Relaxed structures from a DFT study of these cases:
- the reaction MoCl4* + H2 → MoHCl3* + HCl on amorphous Si3N4 with 4.3 NH2 and 4.3 NH per nm², carrying the product of N-H* + MoCl5 → N-MoCl4* + HCl
- H2 adsorbed on amorphous Si3N4 with 4.3 NH2 and 4.3 NH per nm², carrying the product of N-H* + MoCl5 → N-MoCl4* + HCl

They can include metastable forms and reference structures, such as a clean host or a free molecule. Learned potentials proposed many of the starting structures, and made any amorphous part.

A slab (Cl4H27MoN46Si31, net moment 1 μB), relaxed in r2SCAN+rVV10 with the first 39 atoms held:
109
Lattice="10.7284 0 0 0.5929 10.8538 0 0 0 27.5" pbc="T T F"
H 2.188 4.547 6
H 5.754 2.33 6.18
H 10.494 4.26 6.169
H 3.997 7.335 6.398
H 6.981 8.052 6.418
H 3.483 2.948 6.589
H 6.258 10.457 6.727
H 5.228 4.858 6.786
Si 1.007 4.578 6.898
H 1.956 8.568 7.009
H 10.335 1.802 7.178
N 3.734 6.919 7.282
Si 5.192 1.868 7.478
N 3.711 2.662 7.536
N 8.811 6.255 7.483
H 2.967 10.382 7.474
N 5.474 0.144 7.553
H 8.732 0.884 7.606
H 11.187 8.916 7.608
N 0.959 6.191 7.706
Si 7.428 7.49 7.714
N 8.138 0.096 7.828
Si 4.791 5.75 7.882
Si 2.231 7.385 7.867
N 10.335 8.554 8.019
N 1.193 3.546 8.275
Si 10.277 6.88 8.401
N 3.258 10.443 8.433
Si 10.619 2.415 8.501
N 6.178 6.616 8.522
Si 6.696 0.455 8.708
N 6.376 2.136 8.839
Si 2.89 3.427 8.774
Si 9.291 9.658 8.783
Si 8.696 4.95 8.914
N 7.897 8.588 8.904
N 9.094 3.269 8.985
N 3.942 4.813 9.137
N 2.371 7.853 9.543
Si 2.263 0.795 9.617
N 0.543 1.14 9.557
Si 3.491 9.264 9.632
Si 7.493 3.03 9.844
N 9.803 5.966 9.791
N 7.277 4.744 9.894
N 3.068 2.27 10.009
N 4.98 8.624 10.002
Si 6.638 8.918 10.044
Si 6.426 6.206 10.219
N 7.102 10.532 10.339
N 9.645 10.53 10.306
Si 3.934 5.092 10.82
N 3.432 10.561 10.805
Si 10.525 0.268 10.892
Si 1.967 7.083 11.096
N 7.03 7.594 11.112
N 5.008 6.288 11.233
N 2.298 5.343 11.258
N 7.78 2.463 11.465
Si 10.015 5.761 11.453
Si 8.425 10.342 11.503
Si 3.664 2.447 11.63
N 4.643 3.793 11.608
Si 4.703 7.943 11.626
N 0.971 9.677 11.594
N 10.516 4.122 11.831
N 0.391 7.044 11.788
N 3.03 7.996 12.139
N 4.738 1.264 12.24
N 10.479 1.365 12.254
Si 9.408 2.762 12.296
Si 1.444 4.22 12.287
N 8.969 8.864 12.341
Si 4.376 10.704 12.268
Si 10.636 8.592 12.422
H 5.028 4.061 12.509
N 8.719 6.034 12.525
Si 6.445 1.771 12.564
N 2.225 2.718 12.604
Si 7.916 7.527 12.563
N 5.252 9.276 12.596
Si 2.143 9.375 12.843
N 7.38 0.38 12.889
Si 1.252 1.395 13.246
H 8.581 5.326 13.243
N 2.938 10.844 13.305
H 5.794 9.132 13.444
H 1.079 6.089 13.668
H 7.892 10.686 13.733
N 6.206 2.795 13.898
N 8.992 3.262 13.895
N 1.469 5.144 13.858
N 0.849 8.835 13.865
H 6.787 3.586 14.119
N 7.09 7.737 14.061
H 8.42 2.624 14.436
H 5.321 2.817 14.382
H 9.821 3.465 14.447
H 6.393 7.064 14.359
Cl 4.491 5.631 14.592
H 0.918 8.284 14.707
N 0.696 1.808 14.802
H 7.696 7.948 14.843
H 10.574 1.35 15.101
Mo 2.342 5.087 15.463
H 1.364 1.819 15.56
Cl 3.366 3.17 16.188
Cl 2.423 7.117 16.476
Cl 0.554 4.576 16.861

A slab (Cl4H29MoN46Si31, net moment 1 μB), relaxed in r2SCAN+rVV10 with the first 39 atoms held:
111
Lattice="10.7284 0 0 0.5929 10.8538 0 0 0 27.5" pbc="T T F"
H 2.188 4.547 6
H 5.754 2.33 6.18
H 10.494 4.26 6.169
H 3.997 7.335 6.398
H 6.981 8.052 6.418
H 3.483 2.948 6.589
H 6.258 10.457 6.727
H 5.228 4.858 6.786
Si 1.007 4.578 6.898
H 1.956 8.568 7.009
H 10.335 1.802 7.178
N 3.734 6.919 7.282
Si 5.192 1.868 7.478
N 3.711 2.662 7.536
N 8.811 6.255 7.483
H 2.967 10.382 7.474
N 5.474 0.144 7.553
H 8.732 0.884 7.606
H 11.187 8.916 7.608
N 0.959 6.191 7.706
Si 7.428 7.49 7.714
N 8.138 0.096 7.828
Si 4.791 5.75 7.882
Si 2.231 7.385 7.867
N 10.335 8.554 8.019
N 1.193 3.546 8.275
Si 10.277 6.88 8.401
N 3.258 10.443 8.433
Si 10.619 2.415 8.501
N 6.178 6.616 8.522
Si 6.696 0.455 8.708
N 6.376 2.136 8.839
Si 2.89 3.427 8.774
Si 9.291 9.658 8.783
Si 8.696 4.95 8.914
N 7.897 8.588 8.904
N 9.094 3.269 8.985
N 3.942 4.813 9.137
N 2.371 7.853 9.543
Si 2.264 0.793 9.616
N 0.543 1.146 9.577
Si 3.484 9.264 9.636
Si 7.496 3.027 9.84
N 9.799 5.971 9.784
N 7.278 4.743 9.898
N 3.108 2.247 9.97
N 4.978 8.632 10.006
Si 6.638 8.918 10.042
Si 6.424 6.204 10.218
N 7.11 10.528 10.343
N 9.654 10.511 10.319
Si 3.937 5.093 10.826
N 3.416 10.562 10.818
Si 10.531 0.259 10.911
Si 1.966 7.082 11.112
N 7.031 7.592 11.106
N 5.009 6.292 11.246
N 2.309 5.347 11.298
N 7.797 2.442 11.449
Si 10.02 5.752 11.439
Si 8.431 10.316 11.511
Si 3.702 2.441 11.578
N 4.681 3.787 11.577
Si 4.702 7.951 11.627
N 0.96 9.673 11.63
N 10.501 4.096 11.752
N 0.386 7.036 11.782
N 3.032 8.005 12.146
N 4.752 1.26 12.226
N 10.499 1.361 12.292
Si 9.42 2.759 12.267
Si 1.426 4.2 12.27
Si 4.375 10.711 12.275
N 8.961 8.84 12.376
N 2.239 2.701 12.481
H 5.027 4.04 12.499
N 8.733 6.022 12.523
Si 10.637 8.565 12.453
Si 6.466 1.754 12.558
Si 7.904 7.501 12.562
N 5.249 9.283 12.603
N 7.401 0.367 12.888
Si 2.137 9.371 12.865
Si 1.308 1.437 13.202
H 8.506 5.279 13.174
N 2.334 0.003 13.332
H 5.768 9.13 13.462
H 7.929 10.692 13.746
N 6.242 2.761 13.899
N 9.022 3.239 13.868
N 1.235 4.805 13.932
N 0.864 8.802 13.894
H 0.91 5.78 13.955
N 7.002 7.613 14.031
H 6.866 3.513 14.137
H 6.3 6.907 14.228
H 5.339 2.863 14.338
H 9.702 3.778 14.387
H 8.536 2.607 14.489
H 0.967 8.182 14.686
N 1.033 2.07 14.843
Cl 4.021 4.722 14.946
H 7.555 7.752 14.867
H 10.787 2.07 15.132
H 5.356 0.444 15.427
H 1.524 1.482 15.512
H 5.601 10.657 15.58
Mo 1.727 4.335 15.687
Cl 1.847 6.435 16.579
Cl 10.373 4.106 16.744
Cl 2.751 2.881 17.152

A slab (Cl4H29MoN46Si31, net moment 1 μB), relaxed in r2SCAN+rVV10 with the first 39 atoms held:
111
Lattice="10.7284 0 0 0.5929 10.8538 0 0 0 27.5" pbc="T T F"
H 2.188 4.547 6
H 5.754 2.33 6.18
H 10.494 4.26 6.169
H 3.997 7.335 6.398
H 6.981 8.052 6.418
H 3.483 2.948 6.589
H 6.258 10.457 6.727
H 5.228 4.858 6.786
Si 1.007 4.578 6.898
H 1.956 8.568 7.009
H 10.335 1.802 7.178
N 3.734 6.919 7.282
Si 5.192 1.868 7.478
N 3.711 2.662 7.536
N 8.811 6.255 7.483
H 2.967 10.382 7.474
N 5.474 0.144 7.553
H 8.732 0.884 7.606
H 11.187 8.916 7.608
N 0.959 6.191 7.706
Si 7.428 7.49 7.714
N 8.138 0.096 7.828
Si 4.791 5.75 7.882
Si 2.231 7.385 7.867
N 10.335 8.554 8.019
N 1.193 3.546 8.275
Si 10.277 6.88 8.401
N 3.258 10.443 8.433
Si 10.619 2.415 8.501
N 6.178 6.616 8.522
Si 6.696 0.455 8.708
N 6.376 2.136 8.839
Si 2.89 3.427 8.774
Si 9.291 9.658 8.783
Si 8.696 4.95 8.914
N 7.897 8.588 8.904
N 9.094 3.269 8.985
N 3.942 4.813 9.137
N 2.371 7.853 9.543
Si 2.263 0.795 9.617
N 0.543 1.14 9.557
Si 3.491 9.263 9.632
Si 7.493 3.03 9.844
N 9.803 5.966 9.791
N 7.277 4.744 9.894
N 3.068 2.27 10.009
N 4.98 8.624 10.001
Si 6.638 8.918 10.044
Si 6.426 6.206 10.219
N 7.101 10.533 10.339
N 9.645 10.531 10.307
Si 3.934 5.092 10.819
N 3.432 10.561 10.805
Si 10.526 0.268 10.891
Si 1.967 7.083 11.097
N 7.029 7.594 11.112
N 5.008 6.288 11.233
N 2.297 5.342 11.258
N 7.782 2.462 11.464
Si 10.015 5.761 11.454
Si 8.425 10.344 11.503
Si 3.664 2.447 11.63
N 4.642 3.793 11.607
Si 4.704 7.943 11.626
N 0.971 9.676 11.593
N 10.516 4.122 11.832
N 0.391 7.044 11.789
N 3.03 7.996 12.139
N 4.738 1.265 12.245
N 10.481 1.365 12.254
Si 9.408 2.761 12.295
Si 1.444 4.22 12.288
N 8.968 8.865 12.34
Si 4.377 10.703 12.267
Si 10.636 8.592 12.422
H 5.033 4.06 12.506
N 8.719 6.035 12.526
Si 6.446 1.773 12.564
N 2.226 2.718 12.605
Si 7.916 7.528 12.562
N 5.255 9.276 12.593
Si 2.143 9.375 12.843
N 7.382 0.382 12.891
Si 1.253 1.395 13.246
H 8.58 5.327 13.242
N 2.939 10.843 13.305
H 5.787 9.136 13.447
H 1.071 6.085 13.67
H 7.875 10.681 13.728
N 6.209 2.808 13.889
N 8.992 3.258 13.895
N 1.466 5.142 13.86
N 0.849 8.836 13.865
H 6.799 3.593 14.108
N 7.092 7.739 14.063
H 8.421 2.617 14.435
H 5.327 2.836 14.378
H 9.82 3.462 14.448
H 6.394 7.067 14.36
Cl 4.49 5.635 14.589
H 0.918 8.285 14.707
N 0.694 1.805 14.802
H 7.706 7.937 14.843
H 10.576 1.342 15.101
H 4.904 0.227 15.321
Mo 2.344 5.084 15.462
H 1.362 1.822 15.56
H 5.944 10.567 15.62
Cl 3.373 3.161 16.174
Cl 2.421 7.11 16.481
Cl 0.562 4.562 16.865

A slab (Cl4H27MoN46Si31, net moment 1 μB), relaxed in r2SCAN+rVV10 with the first 39 atoms held:
109
Lattice="10.7284 0 0 0.5929 10.8538 0 0 0 27.5" pbc="T T F"
H 2.188 4.547 6
H 5.754 2.33 6.18
H 10.494 4.26 6.169
H 3.997 7.335 6.398
H 6.981 8.052 6.418
H 3.483 2.948 6.589
H 6.258 10.457 6.727
H 5.228 4.858 6.786
Si 1.007 4.578 6.898
H 1.956 8.568 7.009
H 10.335 1.802 7.178
N 3.734 6.919 7.282
Si 5.192 1.868 7.478
N 3.711 2.662 7.536
N 8.811 6.255 7.483
H 2.967 10.382 7.474
N 5.474 0.144 7.553
H 8.732 0.884 7.606
H 11.187 8.916 7.608
N 0.959 6.191 7.706
Si 7.428 7.49 7.714
N 8.138 0.096 7.828
Si 4.791 5.75 7.882
Si 2.231 7.385 7.867
N 10.335 8.554 8.019
N 1.193 3.546 8.275
Si 10.277 6.88 8.401
N 3.258 10.443 8.433
Si 10.619 2.415 8.501
N 6.178 6.616 8.522
Si 6.696 0.455 8.708
N 6.376 2.136 8.839
Si 2.89 3.427 8.774
Si 9.291 9.658 8.783
Si 8.696 4.95 8.914
N 7.897 8.588 8.904
N 9.094 3.269 8.985
N 3.942 4.813 9.137
N 2.371 7.853 9.543
Si 2.262 0.796 9.618
N 0.541 1.136 9.552
Si 3.489 9.264 9.634
Si 7.493 3.03 9.845
N 9.801 5.962 9.786
N 7.277 4.745 9.896
N 3.06 2.274 10.018
N 4.981 8.625 10.001
Si 6.638 8.922 10.044
Si 6.429 6.208 10.219
N 7.101 10.535 10.342
N 9.645 10.52 10.311
Si 3.932 5.09 10.821
N 3.429 10.563 10.807
Si 10.526 0.265 10.889
Si 1.965 7.078 11.083
N 7.032 7.6 11.114
N 5.012 6.284 11.233
N 2.293 5.34 11.253
Si 10.016 5.772 11.448
N 7.777 2.467 11.468
Si 8.424 10.347 11.509
N 4.619 3.793 11.63
Si 4.704 7.939 11.622
N 0.971 9.683 11.61
Si 3.637 2.448 11.651
N 0.385 7.063 11.742
N 10.507 4.134 11.836
N 3.031 7.986 12.123
N 10.468 1.372 12.24
N 4.72 1.266 12.258
Si 9.411 2.767 12.287
Si 1.435 4.232 12.296
Si 4.367 10.699 12.275
Si 10.637 8.582 12.425
N 8.97 8.876 12.373
H 5.01 4.065 12.527
N 8.727 6.052 12.528
Si 6.433 1.777 12.57
N 2.188 2.712 12.624
Si 7.912 7.537 12.571
N 5.247 9.272 12.597
N 7.371 0.387 12.892
Si 2.146 9.34 12.851
H 8.549 5.334 13.221
Si 1.222 1.354 13.263
N 2.928 10.818 13.318
H 5.781 9.128 13.45
H 1.144 6.152 13.741
H 7.883 10.695 13.737
N 6.207 2.804 13.901
N 9.022 3.251 13.899
N 1.471 5.168 13.858
N 0.905 8.623 13.876
H 6.816 3.571 14.131
N 7.069 7.721 14.061
H 6.349 7.057 14.327
H 5.33 2.836 14.398
H 9.735 3.748 14.42
H 8.515 2.622 14.506
Cl 4.449 5.642 14.661
H 0.645 9.128 14.712
N 0.669 1.435 14.86
H 7.667 7.887 14.861
H 10.615 2.007 15.129
Mo 2.303 5.006 15.481
H 1.35 1.388 15.603
Cl 3.336 3.088 16.165
Cl 0.403 4.329 16.698
Cl 2.336 6.881 16.72

A slab (Cl3H28MoN46Si31, net moment 1 μB), relaxed in r2SCAN+rVV10 with the first 39 atoms held:
109
Lattice="10.7284 0 0 0.5929 10.8538 0 0 0 27.5" pbc="T T F"
H 2.188 4.547 6
H 5.754 2.33 6.18
H 10.494 4.26 6.169
H 3.997 7.335 6.398
H 6.981 8.052 6.418
H 3.483 2.948 6.589
H 6.258 10.457 6.727
H 5.228 4.858 6.786
Si 1.007 4.578 6.898
H 1.956 8.568 7.009
H 10.335 1.802 7.178
N 3.734 6.919 7.282
Si 5.192 1.868 7.478
N 3.711 2.662 7.536
N 8.811 6.255 7.483
H 2.967 10.382 7.474
N 5.474 0.144 7.553
H 8.732 0.884 7.606
H 11.187 8.916 7.608
N 0.959 6.191 7.706
Si 7.428 7.49 7.714
N 8.138 0.096 7.828
Si 4.791 5.75 7.882
Si 2.231 7.385 7.867
N 10.335 8.554 8.019
N 1.193 3.546 8.275
Si 10.277 6.88 8.401
N 3.258 10.443 8.433
Si 10.619 2.415 8.501
N 6.178 6.616 8.522
Si 6.696 0.455 8.708
N 6.376 2.136 8.839
Si 2.89 3.427 8.774
Si 9.291 9.658 8.783
Si 8.696 4.95 8.914
N 7.897 8.588 8.904
N 9.094 3.269 8.985
N 3.942 4.813 9.137
N 2.371 7.853 9.543
Si 2.263 0.793 9.615
N 0.541 1.142 9.57
Si 3.485 9.263 9.634
Si 7.498 3.027 9.834
N 9.802 5.965 9.785
N 7.276 4.741 9.895
N 3.099 2.249 9.974
N 4.979 8.631 10.005
Si 6.639 8.918 10.041
Si 6.425 6.202 10.218
N 7.107 10.53 10.345
N 9.649 10.513 10.317
Si 3.928 5.095 10.826
N 3.42 10.562 10.816
Si 10.528 0.257 10.902
Si 1.964 7.075 11.109
N 7.032 7.593 11.104
N 5.011 6.288 11.248
N 2.304 5.345 11.3
N 7.802 2.441 11.441
Si 10.03 5.748 11.444
Si 8.427 10.332 11.514
Si 3.687 2.437 11.588
N 4.651 3.788 11.579
Si 4.704 7.949 11.622
N 0.962 9.673 11.621
N 10.516 4.103 11.787
N 11.11 7.046 11.771
N 3.034 7.997 12.147
N 4.754 1.262 12.23
N 10.487 1.352 12.281
Si 9.427 2.762 12.262
Si 1.445 4.207 12.327
Si 4.378 10.711 12.274
Si 10.634 8.57 12.441
N 8.958 8.856 12.377
Si 6.463 1.773 12.545
N 2.226 2.679 12.497
H 5.116 3.988 12.462
N 8.726 6.023 12.51
Si 7.911 7.507 12.554
N 5.253 9.281 12.6
N 7.397 0.388 12.899
Si 2.139 9.365 12.855
Si 1.294 1.41 13.189
H 8.533 5.304 13.197
N 2.928 10.842 13.329
H 5.755 9.119 13.468
H 7.89 10.689 13.739
N 6.218 2.902 13.786
N 9.026 3.232 13.873
N 0.859 8.807 13.886
N 1.379 4.834 13.978
H 1.194 5.835 13.963
N 7.027 7.629 14.036
H 6.953 3.506 14.115
H 6.379 6.887 14.272
H 5.421 2.837 14.403
H 9.719 3.779 14.364
H 8.599 2.574 14.509
H 0.946 8.189 14.679
N 0.91 1.956 14.846
H 7.589 7.831 14.853
H 10.662 1.815 15.09
H 1.455 1.378 15.485
Cl 3.614 2.902 15.742
Mo 1.546 4.053 15.735
H 0.938 5.571 15.932
Cl 10.335 3.679 16.924
Cl 2.664 5.336 17.364

A slab (Cl3H28MoN46Si31, net moment 1 μB), relaxed in r2SCAN+rVV10 with the first 39 atoms held:
109
Lattice="10.7284 0 0 0.5929 10.8538 0 0 0 27.5" pbc="T T F"
H 2.188 4.547 6
H 5.754 2.33 6.18
H 10.494 4.26 6.169
H 3.997 7.335 6.398
H 6.981 8.052 6.418
H 3.483 2.948 6.589
H 6.258 10.457 6.727
H 5.228 4.858 6.786
Si 1.007 4.578 6.898
H 1.956 8.568 7.009
H 10.335 1.802 7.178
N 3.734 6.919 7.282
Si 5.192 1.868 7.478
N 3.711 2.662 7.536
N 8.811 6.255 7.483
H 2.967 10.382 7.474
N 5.474 0.144 7.553
H 8.732 0.884 7.606
H 11.187 8.916 7.608
N 0.959 6.191 7.706
Si 7.428 7.49 7.714
N 8.138 0.096 7.828
Si 4.791 5.75 7.882
Si 2.231 7.385 7.867
N 10.335 8.554 8.019
N 1.193 3.546 8.275
Si 10.277 6.88 8.401
N 3.258 10.443 8.433
Si 10.619 2.415 8.501
N 6.178 6.616 8.522
Si 6.696 0.455 8.708
N 6.376 2.136 8.839
Si 2.89 3.427 8.774
Si 9.291 9.658 8.783
Si 8.696 4.95 8.914
N 7.897 8.588 8.904
N 9.094 3.269 8.985
N 3.942 4.813 9.137
N 2.371 7.853 9.543
Si 2.261 0.793 9.615
N 0.539 1.14 9.57
Si 3.485 9.262 9.634
Si 7.498 3.028 9.836
N 9.802 5.962 9.786
N 7.275 4.741 9.893
N 3.089 2.254 9.983
N 4.979 8.631 10.004
Si 6.639 8.918 10.042
Si 6.426 6.203 10.218
N 7.105 10.531 10.346
N 9.647 10.512 10.319
Si 3.925 5.099 10.823
N 3.42 10.562 10.814
Si 10.527 0.253 10.901
Si 1.958 7.078 11.102
N 7.033 7.594 11.103
N 5.011 6.287 11.247
N 2.296 5.347 11.272
N 7.799 2.447 11.448
Si 10.025 5.753 11.448
Si 8.425 10.331 11.517
Si 3.676 2.44 11.599
N 4.635 3.794 11.592
Si 4.701 7.947 11.621
N 0.961 9.675 11.628
N 10.513 4.11 11.808
N 11.106 7.051 11.763
N 3.032 7.993 12.141
N 4.747 1.265 12.235
N 10.485 1.352 12.279
Si 9.427 2.765 12.272
Si 1.444 4.231 12.323
Si 4.377 10.707 12.27
Si 10.634 8.568 12.45
N 8.957 8.858 12.383
Si 6.459 1.776 12.547
N 2.215 2.686 12.522
H 5.105 3.998 12.471
N 8.715 6.023 12.508
Si 7.906 7.511 12.559
N 5.253 9.279 12.597
N 7.393 0.39 12.901
Si 2.138 9.353 12.861
Si 1.288 1.392 13.184
H 8.55 5.323 13.22
N 2.93 10.836 13.325
H 5.746 9.116 13.47
H 7.878 10.686 13.736
N 6.204 2.901 13.794
N 9.033 3.202 13.89
N 1.499 4.905 13.949
N 0.864 8.793 13.892
H 1.67 5.91 14.001
N 7.021 7.634 14.039
H 6.94 3.497 14.134
H 6.349 6.912 14.271
H 5.423 2.803 14.427
H 9.687 3.772 14.409
H 8.591 2.537 14.509
H 0.984 8.133 14.651
N 0.933 1.884 14.876
H 7.583 7.823 14.859
H 10.671 1.838 15.101
H 1.41 1.216 15.482
Mo 1.737 3.914 15.559
Cl 3.663 2.686 15.95
Cl 2.669 6.181 16.074
Cl 10.476 3.982 16.745
H 2.154 4.422 17.06
